Relaxed crystal structures

Zr2NiGe (P21/m), relaxed in r2SCAN:
{"group": "P2_1/m", "cell": {"a": 5.407, "b": 3.747, "c": 7.577, "beta": 110.99}, "sites": [["Zr", "2e", 0.2095, 0.25, 0.4393], ["Zr", "2e", 0.2169, 0.25, 0.9152], ["Ni", "2e", 0.6533, 0.25, 0.2956], ["Ge", "2e", 0.6584, 0.25, 0.7918]]}

Zr4TiSiSb2 (I4/mcm), relaxed in r2SCAN:
{"group": "I4/mcm", "cell": {"a": 10.973, "c": 5.37}, "sites": [["Zr", "16k", 0.0781, 0.2089, 0], ["Ti", "4b", 0, 0.5, 0.25], ["Si", "4a", 0, 0, 0.25], ["Sb", "8h", 0.1564, 0.6564, 0]]}

Zr4TiSiSb2 (I4/mcm), relaxed in PBEsol:
{"group": "I4/mcm", "cell": {"a": 10.878, "c": 5.303}, "sites": [["Zr", "16k", 0.0781, 0.2096, 0], ["Ti", "4b", 0, 0.5, 0.25], ["Si", "4a", 0, 0, 0.25], ["Sb", "8h", 0.1569, 0.6569, 0]]}

Zr2TcAl (P4/mmm), relaxed in r2SCAN:
{"group": "P4/mmm", "cell": {"a": 3.365, "c": 6.539}, "sites": [["Zr", "2g", 0, 0, 0.2368], ["Tc", "1c", 0.5, 0.5, 0], ["Al", "1d", 0.5, 0.5, 0.5]]}

Zr2TcAl (Fm-3m), relaxed in r2SCAN:
{"group": "Fm-3m", "cell": {"a": 6.672}, "sites": [["Zr", "8c", 0.25, 0.25, 0.25], ["Tc", "4a", 0, 0, 0], ["Al", "4b", 0.5, 0.5, 0.5]]}

CaZrSb (P4/nmm), relaxed in r2SCAN:
{"group": "P4/nmm", "origin": 2, "cell": {"a": 4.395, "c": 8.314}, "sites": [["Ca", "2c", 0.25, 0.25, 0.3436], ["Zr", "2a", 0.75, 0.25, 0], ["Sb", "2c", 0.25, 0.25, 0.7425]]}

LaZrSb (P4/nmm), relaxed in r2SCAN:
{"group": "P4/nmm", "origin": 2, "cell": {"a": 4.412, "c": 8.766}, "sites": [["La", "2c", 0.25, 0.25, 0.3558], ["Zr", "2a", 0.75, 0.25, 0], ["Sb", "2c", 0.25, 0.25, 0.7608]]}
